Relaxed structures: Pm-3m TiRu(100) on Fm-3m TbAs(100)

9 cells of TiRu(100) on 5 of TbAs(100), with [001] along [01-3]; the film is strained by +0.2% and +0.2% in the plane and +0.1% along its normal. The learned potential PET-MAD placed the film on the substrate, for up to three pairs of terminations. DFT then relaxed up to 6 Å on each side of the interface, with the rest of the substrate held and the rest of the film rigid, and the same atoms of each slab alone.

The interface (20 As, 36 Ru, 20 Tb and 36 Ti atoms), relaxed in r2SCAN+rVV10:
112
Lattice="4.1182 8.2364 0 -8.2364 4.1182 0 0 0 34.56" pbc="T T F"
As -0.001 0.005 6.545
As -4.119 4.123 6.545
As -0.001 4.123 6.545
As -4.119 8.241 6.545
As -0.001 8.241 6.545
Tb -2.062 2.065 6.686
Tb -6.18 6.183 6.686
Tb -2.062 6.183 6.686
Tb 2.056 6.183 6.686
Tb -2.062 10.301 6.686
Tb 0 0.003 9.479
As -2.062 2.062 9.508
Tb -4.119 4.122 9.479
Tb 0 4.122 9.479
As -6.18 6.181 9.508
As -2.062 6.181 9.508
As 2.056 6.181 9.508
Tb -4.119 8.24 9.479
Tb 0 8.24 9.479
As -2.062 10.299 9.508
As -0.004 0.014 12.389
Tb -2.061 2.061 12.355
As -4.118 4.109 12.388
As -0.013 4.119 12.389
Tb -6.205 6.193 12.391
Tb -2.075 6.154 12.391
Tb 2.071 6.205 12.391
As -4.12 8.239 12.353
As 0.01 8.24 12.388
Tb -2.035 10.283 12.391
Tb -4.12 8.239 15.139
Tb -8.02 4.141 15.274
Tb -4.337 4.096 15.273
Tb -0.026 4.334 15.274
As -2.223 6.072 15.349
Tb 0.018 8.018 15.272
As -1.954 10.135 15.349
As -6.284 6.339 15.352
As 2.217 6.283 15.351
As -2.062 2.056 16.01
Ru 0.076 2.585 17.423
Ru -2.593 4.192 17.424
Ru 2.586 8.151 17.422
Ru -0.083 9.761 17.423
Ru 1.443 5.488 17.572
Ru -5.498 5.558 17.573
Ru -1.449 6.856 17.573
Ru -2.747 10.903 17.572
Ru -4.123 8.228 17.735
Ti -2.063 2.054 18.851
Ti -4.807 3.474 18.865
Ti -7.555 4.751 18.865
Ti -0.642 4.798 18.865
Ti 0.635 7.546 18.865
Ti -3.425 6.183 18.955
Ti -6.169 7.534 18.955
Ti -2.075 8.928 18.954
Ti -4.819 10.277 18.954
Ru -0.008 2.732 20.463
Ru -2.742 4.108 20.463
Ru -5.491 5.471 20.509
Ru 1.355 5.481 20.509
Ru -1.362 6.861 20.509
Ru 2.735 8.234 20.462
Ru 0 9.61 20.463
Ru -2.753 10.99 20.509
Ru -4.122 8.23 20.563
Ti -2.063 2.053 21.953
Ti -4.804 3.426 21.965
Ti -7.558 4.797 21.964
Ti -0.689 4.794 21.965
Ti -3.431 6.164 21.991
Ti -6.188 7.539 21.991
Ti 0.681 7.548 21.965
Ti -2.056 8.921 21.991
Ti -4.813 10.296 21.991
Ru -0.004 2.739 23.519
Ru -2.749 4.111 23.519
Ru -5.495 5.484 23.519
Ru 1.369 5.484 23.519
Ru -1.377 6.857 23.519
Ru -4.122 8.23 23.519
Ru 2.741 8.23 23.519
Ru -0.004 9.602 23.519
Ru -2.749 10.975 23.519
Ti -2.063 2.054 25.026
Ti -4.809 3.427 25.026
Ti -7.554 4.8 25.026
Ti -0.691 4.8 25.026
Ti -3.436 6.173 25.026
Ti -6.181 7.545 25.026
Ti 0.682 7.545 25.026
Ti -2.063 8.918 25.026
Ti -4.809 10.291 25.026
Ru -0.004 2.736 26.615
Ru -2.749 4.108 26.615
Ru -5.494 5.481 26.615
Ru 1.369 5.481 26.615
Ru -1.376 6.854 26.615
Ru -4.122 8.226 26.615
Ru 2.742 8.227 26.615
Ru -0.004 9.599 26.615
Ru -2.749 10.972 26.615
Ti -2.058 2.06 28.022
Ti -4.803 3.432 28.022
Ti -7.549 4.805 28.022
Ti -0.685 4.805 28.022
Ti -3.431 6.178 28.022
Ti -6.176 7.551 28.022
Ti 0.687 7.551 28.022
Ti -2.058 8.923 28.022
Ti -4.803 10.296 28.022

The strained slab of Pm-3m TiRu(100) alone (36 Ru and 36 Ti atoms), relaxed in r2SCAN+rVV10:
72
Lattice="4.1182 8.2364 0 -8.2364 4.1182 0 0 0 24" pbc="T T F"
Ru -0.006 2.725 6.789
Ru -2.751 4.098 6.789
Ru -5.497 5.47 6.789
Ru 1.367 5.47 6.789
Ru -1.379 6.843 6.789
Ru -4.124 8.216 6.789
Ru 2.74 8.216 6.789
Ru -0.006 9.589 6.789
Ru -2.751 10.961 6.789
Ti -2.065 2.038 8.075
Ti -4.81 3.411 8.075
Ti -7.556 4.784 8.075
Ti -0.692 4.784 8.075
Ti -3.437 6.157 8.075
Ti -6.183 7.529 8.075
Ti 0.681 7.529 8.075
Ti -2.065 8.902 8.075
Ti -4.81 10.275 8.075
Ru -0.006 2.725 9.682
Ru -2.751 4.097 9.682
Ru -5.497 5.47 9.682
Ru 1.367 5.47 9.682
Ru -1.378 6.843 9.682
Ru -4.124 8.216 9.682
Ru 2.74 8.216 9.682
Ru -0.006 9.588 9.682
Ru -2.751 10.961 9.682
Ti -2.065 2.038 11.156
Ti -4.81 3.411 11.156
Ti -7.556 4.784 11.156
Ti -0.692 4.784 11.156
Ti -3.437 6.157 11.156
Ti -6.183 7.529 11.156
Ti 0.681 7.529 11.156
Ti -2.065 8.902 11.156
Ti -4.81 10.275 11.156
Ru -0.006 2.725 12.699
Ru -2.751 4.097 12.699
Ru -5.497 5.47 12.699
Ru 1.367 5.47 12.699
Ru -1.378 6.843 12.699
Ru -4.124 8.216 12.699
Ru 2.74 8.216 12.699
Ru -0.006 9.588 12.699
Ru -2.751 10.961 12.699
Ti -2.065 2.04 14.206
Ti -4.81 3.413 14.206
Ti -7.556 4.786 14.206
Ti -0.692 4.786 14.206
Ti -3.438 6.158 14.206
Ti -6.183 7.531 14.206
Ti 0.681 7.531 14.206
Ti -2.065 8.904 14.206
Ti -4.81 10.277 14.206
Ru -0.005 2.721 15.795
Ru -2.751 4.094 15.795
Ru -5.496 5.467 15.795
Ru 1.367 5.467 15.795
Ru -1.378 6.84 15.795
Ru -4.123 8.212 15.795
Ru 2.74 8.212 15.795
Ru -0.005 9.585 15.795
Ru -2.751 10.958 15.795
Ti -2.06 2.046 17.202
Ti -4.805 3.418 17.202
Ti -7.551 4.791 17.202
Ti -0.687 4.791 17.202
Ti -3.432 6.164 17.202
Ti -6.178 7.537 17.202
Ti 0.686 7.537 17.202
Ti -2.06 8.909 17.202
Ti -4.805 10.282 17.202

The interface (20 As, 36 Ru, 20 Tb and 36 Ti atoms), relaxed in r2SCAN+rVV10:
112
Lattice="4.1182 8.2364 0 -8.2364 4.1182 0 0 0 35.84" pbc="T T F"
As -0.001 0.005 7.037
As -4.119 4.123 7.037
As -0.001 4.123 7.037
As -4.119 8.241 7.037
As -0.001 8.241 7.037
Tb -2.062 2.065 7.177
Tb -6.18 6.183 7.177
Tb -2.062 6.183 7.177
Tb 2.056 6.183 7.177
Tb -2.062 10.301 7.177
Tb 0 0.003 9.97
As -2.062 2.062 9.999
Tb -4.119 4.122 9.97
Tb 0 4.122 9.97
As -6.18 6.181 9.999
As -2.062 6.181 9.999
As 2.056 6.181 9.999
Tb -4.119 8.24 9.97
Tb 0 8.24 9.97
As -2.062 10.299 9.999
As 0.002 0.011 12.857
Tb -2.062 2.06 12.87
As -4.123 4.118 12.882
As -0.011 4.109 12.855
Tb -6.185 6.178 12.871
Tb -2.063 6.18 12.871
Tb 2.055 6.178 12.854
As -4.112 8.23 12.854
As -0.014 8.243 12.858
Tb -2.063 10.293 12.87
Tb -0.007 4.196 15.619
Tb -4.198 8.229 15.617
Tb 0.071 8.232 15.624
Tb -4.122 12.281 15.621
Tb -4.13 4.11 15.653
As 2.057 6.175 15.765
As -2.051 2.113 16.15
As -6.199 6.126 16.126
As -2.121 6.184 16.132
As -2.016 10.272 16.144
Ti -3.782 1.957 18.285
Ti -6.297 3.734 18.291
Ti -1.995 4.464 18.281
Ti -4.511 6.258 18.286
Ti -0.973 0.84 18.412
Ti 0.905 3.214 18.401
Ti 2.029 6.15 18.361
Ti -0.902 7.281 18.405
Ti -3.276 9.159 18.409
Ru -4.148 4.101 19.773
Ru -0.009 5.381 19.799
Ru -5.435 8.237 19.802
Ru 1.253 8.193 19.801
Ru -4.171 11.047 19.804
Ru -1.399 2.689 19.899
Ru -6.901 5.503 19.903
Ru -2.741 6.851 19.901
Ru -1.437 9.585 19.902
Ti -0.745 0.672 21.437
Ti -3.493 2.036 21.402
Ti -6.21 3.441 21.403
Ti 0.682 3.404 21.434
Ti -2.088 4.754 21.4
Ti -4.806 6.158 21.402
Ti 2.027 6.155 21.413
Ti -0.725 7.502 21.435
Ti -3.456 8.928 21.437
Ru -1.41 2.719 22.915
Ru -4.149 4.097 22.881
Ru -6.889 5.475 22.916
Ru -0.028 5.46 22.891
Ru -2.771 6.837 22.915
Ru -5.513 8.218 22.892
Ru 1.332 8.212 22.892
Ru -1.409 9.594 22.916
Ru -4.153 10.97 22.892
Ti -0.718 0.665 24.471
Ti -3.464 2.038 24.471
Ti -6.209 3.411 24.471
Ti 0.654 3.411 24.471
Ti -2.091 4.783 24.471
Ti -4.837 6.156 24.471
Ti 2.027 6.156 24.471
Ti -0.718 7.529 24.471
Ti -3.464 8.902 24.471
Ru -1.402 2.724 25.93
Ru -4.147 4.096 25.93
Ru -6.893 5.469 25.93
Ru -0.029 5.469 25.93
Ru -2.775 6.842 25.93
Ru -5.52 8.215 25.93
Ru 1.344 8.215 25.93
Ru -1.402 9.587 25.93
Ru -4.147 10.96 25.93
Ti -0.716 0.663 27.579
Ti -3.461 2.035 27.579
Ti -6.207 3.408 27.579
Ti 0.657 3.408 27.579
Ti -2.089 4.781 27.579
Ti -4.834 6.154 27.579
Ti 2.029 6.154 27.579
Ti -0.716 7.526 27.579
Ti -3.462 8.899 27.579
Ru -1.402 2.723 28.806
Ru -4.147 4.096 28.806
Ru -6.892 5.468 28.806
Ru -0.029 5.468 28.806
Ru -2.774 6.841 28.806
Ru -5.52 8.214 28.806
Ru 1.344 8.214 28.806
Ru -1.402 9.586 28.806
Ru -4.147 10.959 28.806

The strained slab of Pm-3m TiRu(100) alone (36 Ru and 36 Ti atoms), relaxed in r2SCAN+rVV10:
72
Lattice="4.1182 8.2364 0 -8.2364 4.1182 0 0 0 24" pbc="T T F"
Ti -0.725 0.662 6.844
Ti -3.471 2.035 6.844
Ti -6.216 3.408 6.844
Ti 0.647 3.408 6.844
Ti -2.098 4.78 6.844
Ti -4.844 6.153 6.844
Ti 2.02 6.153 6.845
Ti -0.725 7.526 6.844
Ti -3.471 8.898 6.844
Ru -1.412 2.72 8.217
Ru -4.158 4.093 8.217
Ru -6.903 5.465 8.217
Ru -0.039 5.465 8.217
Ru -2.785 6.838 8.217
Ru -5.53 8.211 8.217
Ru 1.333 8.211 8.217
Ru -1.412 9.583 8.217
Ru -4.158 10.956 8.217
Ti -0.726 0.661 9.828
Ti -3.471 2.034 9.828
Ti -6.217 3.406 9.828
Ti 0.647 3.406 9.828
Ti -2.098 4.779 9.828
Ti -4.844 6.152 9.828
Ti 2.02 6.152 9.828
Ti -0.726 7.525 9.828
Ti -3.471 8.897 9.828
Ru -1.412 2.72 11.3
Ru -4.158 4.093 11.3
Ru -6.903 5.466 11.3
Ru -0.04 5.465 11.3
Ru -2.785 6.838 11.3
Ru -5.531 8.211 11.3
Ru 1.333 8.211 11.3
Ru -1.412 9.584 11.3
Ru -4.158 10.956 11.3
Ti -0.727 0.661 12.866
Ti -3.472 2.034 12.866
Ti -6.218 3.406 12.866
Ti 0.646 3.406 12.866
Ti -2.099 4.779 12.866
Ti -4.845 6.152 12.866
Ti 2.019 6.152 12.866
Ti -0.727 7.525 12.866
Ti -3.472 8.897 12.866
Ru -1.41 2.72 14.325
Ru -4.156 4.092 14.325
Ru -6.901 5.465 14.325
Ru -0.038 5.465 14.325
Ru -2.783 6.838 14.325
Ru -5.529 8.21 14.325
Ru 1.335 8.21 14.325
Ru -1.41 9.583 14.325
Ru -4.156 10.956 14.325
Ti -0.725 0.658 15.974
Ti -3.47 2.031 15.974
Ti -6.215 3.404 15.974
Ti 0.648 3.404 15.974
Ti -2.097 4.777 15.974
Ti -4.843 6.149 15.974
Ti 2.021 6.149 15.974
Ti -0.725 7.522 15.974
Ti -3.47 8.895 15.974
Ru -1.41 2.719 17.201
Ru -4.156 4.091 17.201
Ru -6.901 5.464 17.201
Ru -0.037 5.464 17.201
Ru -2.783 6.837 17.201
Ru -5.528 8.21 17.201
Ru 1.335 8.21 17.201
Ru -1.41 9.582 17.201
Ru -4.156 10.955 17.201
